Relaxed structures: I41/amd Sn(100) on Pm-3m HoHg(110)

6 cells of Sn(100) on 6 of HoHg(110), with [001] along [1-11]; the film is strained by +2.4% and −0.5% in the plane and −1.0% along its normal. The learned potential PET-MAD placed the film on the substrate, for up to three pairs of terminations. DFT then relaxed up to 6 Å on each side of the interface, with the rest of the substrate held and the rest of the film rigid, and the same atoms of each slab alone.

The interface (Hg30Ho30Sn48), relaxed in r2SCAN+rVV10:
108
Lattice="3.66 5.176 0 -14.64 10.352 0 0 0 34.56" pbc="T T F"
Hg -1.835 2.58 6.512
Hg 1.825 2.58 6.512
Ho -3.662 5.166 6.528
Ho -0.002 5.166 6.528
Hg -9.155 7.756 6.512
Hg -5.495 7.756 6.512
Hg -1.835 7.756 6.512
Ho -10.982 10.342 6.528
Ho -7.322 10.342 6.528
Ho -3.662 10.342 6.528
Hg -9.155 12.932 6.512
Ho -10.982 15.518 6.528
Hg -5.492 5.172 9.138
Hg -1.832 5.172 9.138
Hg 1.828 5.172 9.138
Hg -12.812 10.348 9.138
Hg -9.152 10.348 9.138
Hg -5.492 10.348 9.138
Ho 0.003 2.581 9.165
Ho -7.317 7.757 9.165
Ho -3.657 7.757 9.165
Ho 0.003 7.757 9.165
Ho -10.977 12.933 9.165
Ho -7.317 12.933 9.165
Ho 0 0 11.797
Hg -1.83 2.588 11.797
Hg 1.83 2.588 11.797
Ho -7.32 5.176 11.797
Ho -3.66 5.176 11.797
Ho 0 5.176 11.797
Hg -9.15 7.764 11.797
Hg -5.49 7.764 11.797
Hg -1.83 7.764 11.797
Ho -10.98 10.352 11.797
Ho -7.32 10.352 11.797
Hg -9.15 12.94 11.797
Ho 0.001 7.744 14.317
Ho -3.664 7.788 14.316
Ho -7.309 12.921 14.319
Ho -10.989 12.965 14.318
Ho 0 2.578 14.358
Hg -5.508 5.192 14.368
Hg -1.816 5.165 14.366
Ho -7.319 7.781 14.361
Hg -12.822 10.351 14.4
Hg -9.137 10.36 14.401
Hg 1.826 5.176 14.462
Hg -5.484 10.36 14.466
Hg -1.87 2.528 16.737
Hg -9.178 7.753 16.749
Hg -5.445 7.837 16.74
Hg -1.837 7.77 16.684
Hg -9.15 12.945 16.681
Hg -12.783 12.964 16.745
Ho -3.663 5.176 16.953
Ho -10.979 10.358 16.981
Ho -0.075 5.109 17.125
Ho -7.249 5.258 17.135
Ho 0.007 0.019 17.174
Ho -7.328 10.346 17.176
Sn -0.17 2.449 19.366
Sn -0.347 7.423 19.395
Sn -7.165 7.917 19.365
Sn -3.298 8.143 19.408
Sn -7.689 12.636 19.427
Sn -10.619 13.256 19.424
Sn -2.144 4.714 19.57
Sn 1.71 4.96 19.645
Sn -5.165 5.688 19.572
Sn -9.448 9.862 19.604
Sn -12.524 10.86 19.594
Sn -5.38 10.578 19.663
Sn -6.553 8.762 22.343
Sn -0.733 1.672 22.351
Sn -3.58 2.735 22.409
Sn 1.096 4.207 22.425
Sn -5.558 5.05 22.407
Sn -1.742 5.346 22.403
Sn -8.377 6.232 22.425
Sn -3.722 7.663 22.42
Sn -12.943 10.21 22.435
Sn -8.994 10.556 22.435
Sn -10.851 7.992 22.456
Sn -11.087 12.774 22.459
Sn -0.068 2.505 25.321
Sn -2.339 4.468 25.317
Sn 1.762 5.093 25.321
Sn -4.948 5.956 25.321
Sn -0.509 7.056 25.317
Sn -7.219 7.919 25.317
Sn -3.118 8.544 25.321
Sn -9.828 9.406 25.321
Sn -5.389 10.507 25.317
Sn -12.099 11.37 25.317
Sn -7.998 11.994 25.321
Sn -10.269 13.958 25.317
Sn -0.891 1.348 28.043
Sn -3.341 3.062 28.036
Sn 0.939 3.936 28.043
Sn -5.771 4.799 28.043
Sn -1.511 5.65 28.036
Sn -8.221 6.513 28.036
Sn -3.941 7.387 28.043
Sn -10.651 8.249 28.043
Sn -6.391 9.101 28.036
Sn -13.101 9.963 28.036
Sn -8.821 10.837 28.043
Sn -11.271 12.551 28.036

The strained slab of I41/amd Sn(100) alone (Sn48), relaxed in r2SCAN+rVV10:
48
Lattice="3.66 5.176 0 -14.64 10.352 0 0 0 21.6" pbc="T T F"
Sn -0.013 2.615 6.645
Sn -2.443 4.354 6.637
Sn 1.818 5.204 6.646
Sn -4.892 6.066 6.645
Sn -0.613 6.941 6.637
Sn -7.324 7.803 6.637
Sn -3.062 8.654 6.645
Sn -9.773 9.516 6.645
Sn -5.494 10.392 6.637
Sn -12.204 11.255 6.637
Sn -7.943 12.104 6.646
Sn -10.374 13.842 6.637
Sn -0.874 1.393 9.387
Sn -3.408 2.987 9.379
Sn 0.956 3.981 9.386
Sn -5.753 4.845 9.386
Sn -1.577 5.575 9.379
Sn -8.287 6.439 9.38
Sn -3.924 7.433 9.386
Sn -10.634 8.296 9.386
Sn -6.457 9.026 9.379
Sn -13.167 9.888 9.38
Sn -8.804 10.883 9.387
Sn -11.337 12.477 9.38
Sn -0.091 2.489 12.269
Sn -2.362 4.453 12.265
Sn 1.739 5.077 12.269
Sn -4.971 5.94 12.269
Sn -0.532 7.041 12.265
Sn -7.242 7.904 12.265
Sn -3.141 8.528 12.269
Sn -9.851 9.391 12.269
Sn -5.412 10.492 12.265
Sn -12.122 11.354 12.265
Sn -8.021 11.979 12.269
Sn -10.292 13.942 12.265
Sn -0.914 1.332 14.991
Sn -3.364 3.046 14.984
Sn 0.915 3.92 14.991
Sn -5.794 4.783 14.991
Sn -1.534 5.634 14.984
Sn -8.244 6.497 14.984
Sn -3.964 7.371 14.991
Sn -10.674 8.234 14.991
Sn -6.414 9.085 14.984
Sn -13.124 9.947 14.984
Sn -8.844 10.822 14.991
Sn -11.294 12.536 14.984
